Relaxed point defects in Ag2CdSnSe3S (P1)

Each is one defect in a periodic cell, named by the atoms that it adds and removes. Nearby atoms may have rearranged, and its site needn't be the most stable one. Unless it was free, the lattice is the bulk crystal's, which may come from another functional.

Sn in place of one Ag atom (Ag11Cd6S6Se18Sn7, charge +2, atomic moments summing to 0.7 μB), loosely relaxed in r2SCAN+rVV10:
48
Lattice="2.9972 -9.2002 -5.7672 -3.0236 9.2084 -5.7941 11.8831 -0.0527 0.0284" pbc="T T T"
Se 4.517 1.439 -10.302
Se 10.412 1.424 -10.205
Se 7.375 -1.774 -10.003
Se 1.493 -1.71 -9.981
Cd 8.798 -0.06 -8.611
Cd 2.955 0.146 -8.637
Ag 5.526 -3.075 -8.451
Ag 11.451 -3.12 -8.479
Ag 5.483 2.997 -8.459
Ag -0.354 3.09 -8.474
Se 7.399 -4.488 -7.201
Se 13.326 -4.519 -7.165
S 4.48 -1.277 -7.175
Se 1.393 1.635 -7.158
Se 7.342 1.593 -7.175
S -1.52 4.819 -7.151
S 4.413 4.804 -7.199
S 10.432 -1.347 -7.132
Ag 9.369 -3.233 -5.885
Ag 3.414 -3.135 -5.931
Ag 3.395 2.933 -5.911
Ag 9.313 2.857 -5.888
Sn 11.929 -6.154 -5.813
Sn 0.063 6.104 -5.816
Sn 6.106 -6.038 -5.672
Sn 0.052 0.001 -5.738
Sn 5.99 -0.017 -5.726
Sn 5.902 6.025 -5.715
Se 7.51 -1.651 -4.496
Se 1.61 -1.578 -4.472
Se 1.565 4.537 -4.499
Se 7.494 4.474 -4.496
Se 10.425 -4.918 -4.18
Se 4.455 -4.79 -4.206
Se 4.42 1.28 -4.184
Se 10.385 1.237 -4.143
Cd 11.935 -3.133 -2.985
Cd 5.85 3.108 -2.953
Cd -0.144 3.209 -3.032
Cd 5.894 -2.983 -2.915
Ag 8.443 -0.045 -2.703
Ag 2.515 0.025 -2.646
Se 10.247 -1.611 -1.522
Se 4.37 -1.422 -1.416
S 7.415 1.75 -1.416
S 1.53 1.921 -1.413
Ag 6.373 -0.13 -0.169
Sn 0.22 -0.041 -0.225

Sn in place of one Cd atom (Ag12Cd5S6Se18Sn7, charge +2), loosely relaxed in r2SCAN+rVV10:
48
Lattice="2.9972 -9.2002 -5.7672 -3.0236 9.2084 -5.7941 11.8831 -0.0527 0.0284" pbc="T T T"
Se 10.463 1.396 -10.252
Se 4.489 1.483 -10.329
Se 7.385 -1.768 -9.984
Se 1.457 -1.696 -9.976
Cd 8.827 0.022 -8.684
Cd 2.922 0.122 -8.715
Ag 5.512 -3.055 -8.476
Ag 11.45 -3.052 -8.467
Ag 5.475 3.04 -8.471
Ag -0.465 3.059 -8.486
Se 13.355 -4.625 -7.214
Se 7.357 -4.491 -7.221
S 4.462 -1.252 -7.19
Se 7.34 1.605 -7.184
Se 1.405 1.667 -7.189
S -1.532 4.823 -7.162
S 4.403 4.825 -7.155
S 10.406 -1.298 -7.106
Ag 3.438 -3.146 -5.953
Ag 9.345 -3.229 -5.935
Ag 3.426 2.915 -5.927
Ag 9.264 2.903 -5.869
Sn 0.139 -0.022 -5.796
Sn -0.062 6.181 -5.791
Sn 11.914 -6.259 -5.697
Sn 6.038 -6.036 -5.715
Sn 6.002 -0.02 -5.743
Sn 5.944 6.103 -5.746
Se 1.577 -1.658 -4.496
Se 7.53 -1.639 -4.501
Se 1.477 4.485 -4.455
Se 7.477 4.518 -4.462
Se 10.404 -4.869 -4.204
Se 4.425 -4.803 -4.198
Se 4.446 1.276 -4.184
Se 10.432 1.294 -4.122
Cd 11.825 -3.072 -2.894
Cd 5.909 -3 -2.932
Sn -0.019 3.09 -2.896
Cd 5.854 3.121 -2.944
Ag 8.448 -0.08 -2.662
Ag 2.565 -0.048 -2.704
Se 4.391 -1.465 -1.391
Se 10.312 -1.505 -1.419
S 1.482 1.786 -1.438
S 7.422 1.751 -1.415
Ag 0.373 -0.129 -0.192
Ag 6.369 -0.121 -0.148
